Relaxed structures: I4/mmm Pt2Si(100) on I4/mmm Ba2PbO4(001)

3 cells of Pt2Si(100) on 4 of Ba2PbO4(001), with [001] along [1-10]; the film is strained by +3.2% and +2.4% in the plane and −3.6% along its normal. The learned potential PET-MAD placed the film on the substrate, for up to three pairs of terminations. DFT then relaxed up to 6 Å on each side of the interface, with the rest of the substrate held and the rest of the film rigid, and the same atoms of each slab alone.

The interface (24 Ba, 48 O, 12 Pb, 36 Pt and 18 Si atoms), relaxed in r2SCAN+rVV10:
138
Lattice="4.3103 4.3103 0 -8.6206 8.6206 0 0 0 43.2" pbc="T T F"
O -0.006 4.314 6.837
O 4.304 4.314 6.837
O -4.316 8.624 6.837
O -0.006 8.624 6.837
Ba 2.155 2.153 7.055
Ba -2.156 6.464 7.055
Ba 2.155 6.463 7.055
Ba -2.156 10.774 7.055
Pb -0.002 0.002 8.964
O -0.011 2.157 8.954
Pb -4.312 4.312 8.964
O -2.158 4.306 8.956
Pb -0.002 4.312 8.964
O 2.152 4.306 8.956
O -4.321 6.467 8.954
O -0.011 6.467 8.954
O -6.468 8.616 8.956
Pb -4.312 8.623 8.964
O -2.158 8.616 8.956
O -4.321 10.777 8.954
Ba 2.148 2.151 10.887
Ba -2.162 6.462 10.887
Ba 2.148 6.462 10.887
Ba -2.162 10.772 10.887
O -0.002 0.007 11.121
O -4.312 4.317 11.121
O -0.002 4.317 11.121
O -4.312 8.628 11.121
O -2.155 2.155 13.42
O 2.155 2.155 13.42
O -6.466 6.465 13.42
O -2.155 6.465 13.42
Ba 0 0 13.664
Ba -4.31 4.31 13.664
Ba 0 4.31 13.664
Ba -4.31 8.621 13.664
Pb -2.155 2.155 15.581
O 0 2.155 15.581
Pb 2.155 2.155 15.581
O -2.155 4.31 15.581
O 2.155 4.31 15.581
Pb -6.466 6.465 15.581
O -4.31 6.465 15.581
Pb -2.155 6.465 15.581
O 0 6.466 15.581
O -6.466 8.621 15.581
O -2.155 8.621 15.581
O -4.31 10.776 15.581
Ba 0 0 17.498
Ba -4.31 4.31 17.498
Ba 0 4.31 17.498
Ba -4.31 8.621 17.498
O -2.155 2.155 17.742
O 2.155 2.155 17.742
O -6.466 6.465 17.742
O -2.155 6.465 17.742
O 0.12 4.417 19.997
O 4.014 4.383 20.036
O -3.989 8.54 20.041
O -0.132 8.541 20.079
Ba 2.144 2.238 20.261
Ba -2.156 6.521 20.295
Ba 2.11 6.472 20.291
Ba -2.121 10.632 20.292
O -6.467 8.609 21.834
Pb 0.011 4.347 22.137
Pb 4.291 4.322 22.148
O -4.347 10.749 22.145
Pb -4.327 8.591 22.211
O -0.025 2.223 22.253
O -2.126 4.33 22.251
O -4.319 6.441 22.322
Pb -0.009 8.599 22.298
O 2.115 4.353 22.449
O 0.001 6.452 22.445
O -2.176 8.601 22.584
Ba -6.487 10.637 24.061
Ba -2.197 6.362 24.244
Ba -6.596 6.633 24.158
O -8.372 8.668 24.206
Ba -2.03 2.193 24.314
O -4.828 8.562 24.471
O -3.805 4.274 24.636
O -0.171 4.511 24.825
Si 0.282 4.543 26.392
Pt -0.076 8.592 26.561
Pt -4.812 8.339 26.723
Pt 2.646 4.417 27.006
Pt 0.867 2.382 27.124
Si -2.432 8.134 27.095
Pt -2.903 10.415 27.148
Si -5.281 10.73 27.143
Pt -1.027 6.193 27.481
Si -3.181 4.222 28.637
Pt -0.815 3.837 28.745
Pt -3.5 6.753 28.739
Si -5.894 7.221 28.739
Si -0.499 1.374 28.768
Pt 1.391 6.08 28.754
Pt -6.372 9.551 28.897
Pt -4.199 11.952 28.931
Pt -1.259 9.073 28.957
Pt 0.737 2.442 30.657
Pt 2.842 4.604 30.73
Si 0.365 4.951 30.662
Pt -2.119 5.33 30.669
Pt 0.051 7.466 30.715
Si -2.45 7.841 30.708
Pt -4.902 8.219 30.738
Pt -2.814 10.384 30.721
Si -5.327 10.739 30.73
Si -0.308 1.383 32.611
Pt -0.683 3.882 32.605
Si -3.182 4.257 32.611
Pt 1.502 6.066 32.604
Pt -3.556 6.755 32.605
Si -6.055 7.131 32.611
Pt -1.372 8.939 32.604
Pt -6.43 9.629 32.605
Pt -4.245 11.813 32.604
Pt 0.816 2.507 34.467
Pt 2.88 4.57 34.466
Pt -2.058 5.381 34.467
Pt 0.006 7.444 34.466
Pt -4.931 8.254 34.467
Pt -2.868 10.317 34.466
Si 0.411 4.977 34.595
Si -2.463 7.851 34.595
Si -5.336 10.724 34.595
Pt -0.775 3.79 36.302
Pt 1.597 6.16 36.304
Pt -3.649 6.664 36.302
Pt -1.277 9.034 36.304
Pt -6.522 9.537 36.302
Pt -4.15 11.907 36.304
Si -0.307 1.385 36.376
Si -3.181 4.258 36.376
Si -6.054 7.132 36.376

The strained slab of I4/mmm Pt2Si(100) alone (36 Pt and 18 Si atoms), relaxed in r2SCAN+rVV10:
54
Lattice="4.3103 4.3103 0 -8.6206 8.6206 0 0 0 23.04" pbc="T T F"
Si 0.415 4.969 6.752
Si -2.458 7.843 6.752
Si -5.332 10.716 6.752
Pt 0.894 2.574 6.862
Pt 2.81 4.49 6.862
Pt -1.979 5.447 6.862
Pt -0.063 7.364 6.862
Pt -4.853 8.321 6.862
Pt -2.937 10.237 6.862
Si -0.303 1.377 8.588
Si -3.177 4.25 8.588
Si -6.05 7.124 8.588
Pt -0.7 3.853 8.699
Pt 1.531 6.084 8.7
Pt -3.574 6.727 8.699
Pt -1.343 8.958 8.7
Pt -6.447 9.6 8.699
Pt -4.216 11.831 8.7
Pt 0.782 2.462 10.562
Pt 2.921 4.601 10.562
Si 0.415 4.968 10.562
Pt -2.092 5.335 10.562
Pt 0.048 7.475 10.562
Si -2.459 7.841 10.562
Pt -4.965 8.209 10.562
Pt -2.826 10.348 10.562
Si -5.332 10.715 10.562
Si -0.304 1.377 12.471
Pt -0.678 3.875 12.464
Si -3.177 4.25 12.471
Pt 1.506 6.059 12.464
Pt -3.552 6.749 12.464
Si -6.051 7.124 12.471
Pt -1.367 8.933 12.464
Pt -6.425 9.622 12.464
Pt -4.241 11.806 12.464
Pt 0.82 2.501 14.327
Pt 2.884 4.563 14.326
Pt -2.053 5.374 14.327
Pt 0.01 7.437 14.326
Pt -4.927 8.248 14.327
Pt -2.863 10.31 14.326
Si 0.415 4.97 14.454
Si -2.458 7.844 14.454
Si -5.332 10.717 14.454
Si -0.303 1.378 16.235
Pt -0.771 3.784 16.162
Si -3.176 4.252 16.235
Pt 1.601 6.154 16.163
Pt -3.644 6.657 16.162
Si -6.05 7.125 16.235
Pt -1.272 9.027 16.163
Pt -6.518 9.531 16.162
Pt -4.146 11.901 16.163
